Relaxed structures: Pm-3m Pd3Sn(110) on F-43m BAs(110)

3 cells of Pd3Sn(110) on 4 of BAs(110), with [1-11] along [1-10]; the film is strained by −2.2% and −2.2% in the plane and +2.6% along its normal. The learned potential PET-MAD placed the film on the substrate, for up to three pairs of terminations. DFT then relaxed up to 6 Å on each side of the interface, with the rest of the substrate held and the rest of the film rigid, and the same atoms of each slab alone.

The strained slab of Pm-3m Pd3Sn(110) alone (45 Pd and 15 Sn atoms), relaxed in r2SCAN+rVV10:
60
Lattice="6.7606 0 0 0 9.5609 0 0 0 25.92" pbc="T T F"
Pd 3.968 1.099 6.587
Pd 1.707 2.7 6.588
Pd 6.222 4.285 6.587
Pd 3.961 5.887 6.588
Pd 1.715 7.473 6.587
Pd 6.214 9.074 6.588
Sn 1.71 0.306 7.837
Sn 3.964 3.493 7.837
Sn 6.217 6.68 7.837
Pd 6.217 1.9 7.929
Pd 1.71 5.087 7.929
Pd 3.964 8.274 7.929
Pd 3.962 1.107 9.353
Pd 1.71 2.695 9.354
Pd 6.215 4.294 9.353
Pd 3.963 5.882 9.354
Pd 1.708 7.481 9.353
Pd 6.217 9.069 9.354
Pd 1.709 0.307 10.769
Sn 6.216 1.901 10.776
Pd 3.963 3.494 10.769
Sn 1.709 5.088 10.776
Pd 6.216 6.681 10.769
Sn 3.963 8.275 10.776
Pd 3.962 1.105 12.21
Pd 1.709 2.698 12.21
Pd 6.216 4.292 12.21
Pd 3.962 5.885 12.21
Pd 1.709 7.479 12.21
Pd 6.216 9.072 12.21
Sn 1.709 0.308 13.658
Pd 6.216 1.901 13.658
Sn 3.962 3.495 13.658
Pd 1.709 5.088 13.658
Sn 6.216 6.682 13.658
Pd 3.962 8.275 13.658
Pd 3.963 1.104 15.096
Pd 1.711 2.697 15.094
Pd 6.217 4.291 15.096
Pd 3.964 5.884 15.094
Pd 1.71 7.478 15.096
Pd 6.218 9.071 15.094
Pd 1.709 0.31 16.524
Sn 6.216 1.901 16.525
Pd 3.963 3.497 16.524
Sn 1.708 5.088 16.525
Pd 6.216 6.684 16.524
Sn 3.962 8.275 16.525
Pd 3.957 1.109 17.986
Pd 1.713 2.696 17.985
Pd 6.21 4.296 17.986
Pd 3.966 5.883 17.985
Pd 1.703 7.483 17.986
Pd 6.22 9.07 17.985
Sn 1.706 0.309 19.333
Pd 6.214 1.903 19.337
Sn 3.96 3.496 19.333
Pd 1.707 5.09 19.337
Sn 6.213 6.683 19.333
Pd 3.961 8.277 19.337

The interface (56 As, 56 B, 45 Pd and 15 Sn atoms), relaxed in r2SCAN+rVV10:
172
Lattice="6.7606 0 0 0 9.5609 0 0 0 51.2" pbc="T T F"
As 3.377 1.116 6.825
As 6.757 1.116 6.825
As 3.377 5.897 6.825
As 6.757 5.897 6.825
B 1.687 2.119 7.352
B 5.068 2.119 7.352
B 1.687 6.899 7.352
B 5.068 6.899 7.352
As 1.69 3.611 8.667
As 5.07 3.611 8.667
B 3.379 4.776 8.652
B 6.76 4.776 8.652
As 1.69 8.392 8.667
As 5.07 8.392 8.667
B 3.379 9.556 8.652
B 6.76 9.556 8.652
As 0.003 1.188 10.353
As 3.383 1.188 10.353
B 1.693 2.383 10.37
B 5.073 2.383 10.37
As 0.003 5.969 10.353
As 3.383 5.969 10.353
B 1.693 7.164 10.37
B 5.073 7.164 10.37
B 0 0 12.045
B 3.38 0 12.045
As 1.69 3.585 12.045
As 5.07 3.585 12.045
B 0 4.78 12.045
B 3.38 4.78 12.045
As 1.69 8.366 12.045
As 5.07 8.366 12.045
As 0 1.195 13.735
As 3.38 1.195 13.735
B 1.69 2.39 13.735
B 5.07 2.39 13.735
As 0 5.976 13.735
As 3.38 5.976 13.735
B 1.69 7.171 13.735
B 5.07 7.171 13.735
B 0 0 15.425
B 3.38 0 15.425
As 1.69 3.585 15.425
As 5.07 3.585 15.425
B 0 4.78 15.425
B 3.38 4.78 15.425
As 1.69 8.366 15.425
As 5.07 8.366 15.425
As 0 1.195 17.116
As 3.38 1.195 17.116
B 1.69 2.39 17.116
B 5.07 2.39 17.116
As 0 5.976 17.116
As 3.38 5.976 17.116
B 1.69 7.171 17.116
B 5.07 7.171 17.116
B 0 0 18.806
B 3.38 0 18.806
As 1.69 3.585 18.806
As 5.07 3.585 18.806
B 0 4.78 18.806
B 3.38 4.78 18.806
As 1.69 8.366 18.806
As 5.07 8.366 18.806
As 0 1.195 20.496
As 3.38 1.195 20.496
B 1.69 2.39 20.496
B 5.07 2.39 20.496
As 0 5.976 20.496
As 3.38 5.976 20.496
B 1.69 7.171 20.496
B 5.07 7.171 20.496
B 0 0 22.186
B 3.38 0 22.186
As 1.69 3.585 22.186
As 5.07 3.585 22.186
B 0 4.78 22.186
B 3.38 4.78 22.186
As 1.69 8.366 22.186
As 5.07 8.366 22.186
As 0 1.195 23.876
As 3.38 1.195 23.876
B 1.69 2.39 23.876
B 5.07 2.39 23.876
As 0 5.976 23.876
As 3.38 5.976 23.876
B 1.69 7.171 23.876
B 5.07 7.171 23.876
As 1.697 8.378 25.542
B 3.395 9.556 25.549
B 0.003 0.002 25.584
As 1.682 3.583 25.575
As 5.068 3.578 25.572
B 3.378 4.769 25.557
B 6.751 4.768 25.553
As 5.081 8.361 25.569
B 1.691 7.13 27.149
As 3.383 1.204 27.241
B 1.694 2.364 27.248
B 5.073 7.142 27.242
As 0.002 1.199 27.314
B 5.092 2.392 27.268
As 0.008 5.961 27.251
As 3.384 5.968 27.253
B 3.298 9.484 28.825
B 3.42 4.706 28.86
B 0.137 4.776 28.932
As 1.601 8.29 28.873
As 5.001 8.379 28.913
As 1.762 3.518 28.999
As 5.153 3.604 28.991
B 6.718 9.511 28.967
Pd 1.085 6.329 30.35
Pd 2.358 1.015 30.377
Pd 3.681 5.471 30.759
Pd 6.652 0.25 31.149
Pd 5.322 7.442 31.059
Sn 4.634 1.969 31.232
Pd 2.049 3.461 31.549
Sn 2.627 8.134 31.765
Sn 6.452 4.944 31.903
Pd 6.638 2.425 33.016
Pd 2.27 0.998 33.137
Pd 4.363 3.998 33.082
Pd 2.283 5.783 33.133
Pd 4.673 9.172 33.122
Pd 0.119 7.441 33.188
Sn 2.189 3.336 34.539
Pd 6.731 4.946 34.545
Sn 4.56 6.593 34.512
Sn 0.084 0.206 34.623
Pd 2.372 8.172 34.571
Pd 4.503 1.802 34.673
Pd 2.278 0.982 36.039
Pd 0.032 2.598 36.004
Pd 4.514 4.208 36.01
Pd 2.268 5.751 35.977
Pd 0.048 7.356 36.021
Pd 4.561 8.947 36.014
Pd 0.022 0.199 37.452
Sn 4.529 1.792 37.452
Pd 2.276 3.386 37.452
Sn 0.022 4.979 37.452
Pd 4.529 6.573 37.452
Sn 2.276 8.166 37.452
Pd 2.276 0.996 38.9
Pd 0.022 2.589 38.9
Pd 4.529 4.183 38.9
Pd 2.276 5.776 38.9
Pd 0.022 7.37 38.9
Pd 4.529 8.963 38.9
Sn 0.016 0.202 40.326
Pd 4.541 1.786 40.34
Sn 2.269 3.389 40.326
Pd 0.034 4.972 40.34
Sn 4.523 6.576 40.326
Pd 2.288 8.159 40.34
Pd 2.259 1.009 41.714
Pd 4.513 4.196 41.714
Pd 0.006 7.383 41.714
Pd 6.753 2.611 41.805
Pd 2.246 5.798 41.805
Pd 4.499 8.985 41.805
Pd 0.006 0.211 43.139
Pd 2.26 3.398 43.139
Pd 4.513 6.585 43.139
Sn 4.58 1.755 43.249
Sn 0.073 4.942 43.249
Sn 2.327 8.129 43.249
Pd 2.358 0.936 44.417
Pd 4.611 4.123 44.417
Pd 0.104 7.31 44.417

The strained slab of Pm-3m Pd3Sn(110) alone (45 Pd and 15 Sn atoms), relaxed in r2SCAN+rVV10:
60
Lattice="6.7606 0 0 0 9.5609 0 0 0 28" pbc="T T F"
Pd 2.366 0.914 7.053
Pd 4.615 4.103 7.053
Pd 0.11 7.289 7.053
Sn 4.585 1.735 8.236
Sn 0.077 4.921 8.235
Sn 2.331 8.108 8.236
Pd 0.006 0.191 8.263
Pd 2.258 3.377 8.264
Pd 4.513 6.565 8.265
Pd 0.004 2.582 9.637
Pd 2.258 5.769 9.635
Pd 4.512 8.958 9.635
Pd 2.257 0.986 9.733
Pd 4.509 4.172 9.732
Pd 0.004 7.361 9.732
Sn 0.021 0.179 11.127
Pd 4.545 1.76 11.116
Sn 2.274 3.365 11.128
Pd 0.038 4.947 11.114
Sn 4.528 6.553 11.127
Pd 2.293 8.134 11.114
Pd 2.285 0.972 12.562
Pd 0.032 2.56 12.559
Pd 4.539 4.159 12.562
Pd 2.286 5.746 12.559
Pd 0.032 7.346 12.562
Pd 4.539 8.933 12.559
Pd 0.029 0.175 13.993
Sn 4.536 1.768 13.993
Pd 2.282 3.361 13.993
Sn 0.029 4.955 13.993
Pd 4.536 6.548 13.993
Sn 2.282 8.142 13.993
Pd 2.282 0.971 15.441
Pd 0.029 2.565 15.441
Pd 4.536 4.158 15.441
Pd 2.282 5.752 15.441
Pd 0.029 7.345 15.441
Pd 4.536 8.939 15.441
Sn 0.022 0.177 16.867
Pd 4.548 1.761 16.881
Sn 2.276 3.364 16.867
Pd 0.041 4.948 16.881
Sn 4.529 6.551 16.867
Pd 2.294 8.135 16.881
Pd 2.266 0.984 18.255
Pd 6.759 2.587 18.346
Pd 4.519 4.171 18.255
Pd 2.252 5.774 18.346
Pd 0.012 7.358 18.255
Pd 4.506 8.961 18.346
Pd 0.013 0.187 19.68
Pd 2.266 3.374 19.68
Pd 4.52 6.561 19.68
Sn 4.587 1.73 19.79
Sn 0.08 4.917 19.79
Sn 2.333 8.104 19.79
Pd 2.364 0.912 20.958
Pd 4.618 4.098 20.958
Pd 0.111 7.285 20.958

The interface (56 As, 56 B, 45 Pd and 15 Sn atoms), relaxed in r2SCAN+rVV10:
172
Lattice="6.7606 0 0 0 9.5609 0 0 0 50.4" pbc="T T F"
As 3.377 1.116 6.678
As 6.757 1.116 6.678
As 3.377 5.897 6.678
As 6.757 5.897 6.678
B 1.687 2.119 7.205
B 5.068 2.119 7.205
B 1.687 6.899 7.205
B 5.068 6.899 7.205
As 1.69 3.611 8.52
As 5.07 3.611 8.52
B 3.379 4.776 8.505
B 6.76 4.776 8.505
As 1.69 8.392 8.52
As 5.07 8.392 8.52
B 3.379 9.556 8.505
B 6.76 9.556 8.505
As 0.003 1.188 10.206
As 3.383 1.188 10.206
B 1.693 2.383 10.223
B 5.073 2.383 10.223
As 0.003 5.969 10.206
As 3.383 5.969 10.206
B 1.693 7.164 10.223
B 5.073 7.164 10.223
B 0 0 11.898
B 3.38 0 11.898
As 1.69 3.585 11.898
As 5.07 3.585 11.898
B 0 4.78 11.898
B 3.38 4.78 11.898
As 1.69 8.366 11.898
As 5.07 8.366 11.898
As 0 1.195 13.588
As 3.38 1.195 13.588
B 1.69 2.39 13.588
B 5.07 2.39 13.588
As 0 5.976 13.588
As 3.38 5.976 13.588
B 1.69 7.171 13.588
B 5.07 7.171 13.588
B 0 0 15.278
B 3.38 0 15.278
As 1.69 3.585 15.278
As 5.07 3.585 15.278
B 0 4.78 15.278
B 3.38 4.78 15.278
As 1.69 8.366 15.278
As 5.07 8.366 15.278
As 0 1.195 16.968
As 3.38 1.195 16.968
B 1.69 2.39 16.968
B 5.07 2.39 16.968
As 0 5.976 16.968
As 3.38 5.976 16.968
B 1.69 7.171 16.968
B 5.07 7.171 16.968
B 0 0 18.659
B 3.38 0 18.659
As 1.69 3.585 18.659
As 5.07 3.585 18.659
B 0 4.78 18.659
B 3.38 4.78 18.659
As 1.69 8.366 18.659
As 5.07 8.366 18.659
As 0 1.195 20.349
As 3.38 1.195 20.349
B 1.69 2.39 20.349
B 5.07 2.39 20.349
As 0 5.976 20.349
As 3.38 5.976 20.349
B 1.69 7.171 20.349
B 5.07 7.171 20.349
B 0 0 22.039
B 3.38 0 22.039
As 1.69 3.585 22.039
As 5.07 3.585 22.039
B 0 4.78 22.039
B 3.38 4.78 22.039
As 1.69 8.366 22.039
As 5.07 8.366 22.039
As 0 1.195 23.729
As 3.38 1.195 23.729
B 1.69 2.39 23.729
B 5.07 2.39 23.729
As 0 5.976 23.729
As 3.38 5.976 23.729
B 1.69 7.171 23.729
B 5.07 7.171 23.729
B 0.002 0.001 25.429
As 1.685 3.576 25.413
As 5.08 3.588 25.422
B 0.008 4.781 25.425
B 3.375 4.758 25.395
As 1.685 8.36 25.437
As 5.071 8.377 25.39
B 3.373 9.554 25.413
B 5.05 7.146 27.005
As 3.398 1.199 27.102
B 1.703 2.365 27.093
B 5.083 2.369 27.08
As 3.392 5.967 27.061
As 6.733 5.984 27.144
B 1.708 7.149 27.139
As 6.754 1.188 27.152
As 1.712 3.703 28.683
B 6.688 4.671 28.728
B 3.437 4.796 28.718
As 5.003 8.251 28.715
B 6.729 9.393 28.702
B 3.464 0.06 28.81
As 1.765 8.433 28.813
As 4.96 3.417 28.884
Pd 4.096 1.383 30.478
Sn 4.025 6.158 30.639
Pd 6.293 4.575 30.804
Pd 1.748 7.51 31.046
Sn 6.419 9.417 31.047
Sn 1.902 2.811 31.13
Pd 4.123 8.588 32.2
Pd 6.21 6.862 32.31
Pd 1.894 0.504 32.366
Pd 6.351 2.174 32.379
Pd 4.091 3.733 32.378
Pd 1.749 5.189 32.394
Pd 3.985 6.153 33.716
Sn 4.093 1.318 33.809
Sn 6.305 4.547 33.849
Sn 1.767 7.654 33.832
Pd 6.325 9.277 33.788
Pd 1.837 2.871 33.891
Pd 6.27 6.888 35.246
Pd 4.049 8.497 35.225
Pd 1.795 0.489 35.265
Pd 6.294 2.102 35.26
Pd 4.072 3.741 35.256
Pd 1.797 5.301 35.275
Pd 4.047 1.315 36.692
Sn 1.793 2.909 36.692
Pd 6.301 4.502 36.692
Sn 4.047 6.096 36.692
Pd 1.793 7.689 36.692
Sn 6.301 9.283 36.692
Pd 1.793 0.518 38.141
Pd 6.301 2.112 38.141
Pd 4.047 3.705 38.141
Pd 1.793 5.299 38.141
Pd 6.301 6.893 38.141
Pd 4.047 8.486 38.141
Sn 4.047 1.315 39.571
Pd 1.794 2.908 39.574
Sn 6.301 4.502 39.571
Pd 4.048 6.095 39.574
Sn 1.794 7.689 39.571
Pd 6.301 9.282 39.574
Pd 1.786 0.524 40.983
Pd 6.307 2.109 40.979
Pd 4.039 3.711 40.983
Pd 1.8 5.296 40.979
Pd 6.293 6.898 40.983
Pd 4.054 8.483 40.979
Pd 4.049 1.313 42.392
Pd 6.302 4.5 42.392
Pd 1.795 7.687 42.392
Sn 1.797 2.906 42.529
Sn 4.05 6.093 42.529
Sn 6.304 9.28 42.529
Pd 1.801 0.511 43.768
Pd 6.302 2.11 43.763
Pd 4.055 3.698 43.768
Pd 1.795 5.297 43.763
Pd 6.308 6.885 43.768
Pd 4.049 8.484 43.763

The strained slab of Pm-3m Pd3Sn(110) alone (45 Pd and 15 Sn atoms), relaxed in r2SCAN+rVV10:
60
Lattice="6.7606 0 0 0 9.5609 0 0 0 25.92" pbc="T T F"
Pd 4.053 1.293 6.546
Pd 6.306 4.48 6.546
Pd 1.799 7.667 6.546
Sn 1.799 2.886 6.595
Sn 4.053 6.073 6.595
Sn 6.306 9.26 6.595
Pd 1.8 0.496 7.91
Pd 6.306 2.09 7.91
Pd 4.053 3.682 7.91
Pd 1.799 5.277 7.91
Pd 6.307 6.87 7.91
Pd 4.052 8.464 7.91
Sn 4.053 1.293 9.396
Pd 1.799 2.886 9.39
Sn 6.306 4.48 9.396
Pd 4.053 6.073 9.39
Sn 1.799 7.667 9.396
Pd 6.307 9.26 9.39
Pd 1.799 0.493 10.819
Pd 6.306 2.092 10.819
Pd 4.053 3.68 10.819
Pd 1.799 5.279 10.819
Pd 6.307 6.867 10.819
Pd 4.053 8.466 10.819
Pd 4.053 1.292 12.261
Sn 1.8 2.886 12.261
Pd 6.307 4.479 12.261
Sn 4.053 6.073 12.261
Pd 1.8 7.666 12.261
Sn 6.307 9.26 12.261
Pd 1.8 0.496 13.71
Pd 6.307 2.089 13.71
Pd 4.053 3.683 13.71
Pd 1.8 5.276 13.71
Pd 6.307 6.87 13.71
Pd 4.053 8.463 13.71
Sn 4.053 1.292 15.14
Pd 1.8 2.885 15.143
Sn 6.307 4.479 15.14
Pd 4.054 6.072 15.143
Sn 1.8 7.666 15.14
Pd 6.307 9.259 15.143
Pd 6.313 2.086 16.548
Pd 1.806 5.273 16.548
Pd 4.06 8.46 16.548
Pd 1.792 0.502 16.553
Pd 4.045 3.689 16.553
Pd 6.299 6.876 16.553
Pd 4.055 1.29 17.962
Pd 6.308 4.477 17.962
Pd 1.801 7.664 17.962
Sn 1.803 2.883 18.098
Sn 4.057 6.07 18.098
Sn 6.31 9.257 18.098
Pd 1.807 0.488 19.337
Pd 6.309 2.088 19.332
Pd 4.061 3.675 19.337
Pd 1.801 5.275 19.332
Pd 6.314 6.862 19.337
Pd 4.055 8.462 19.332
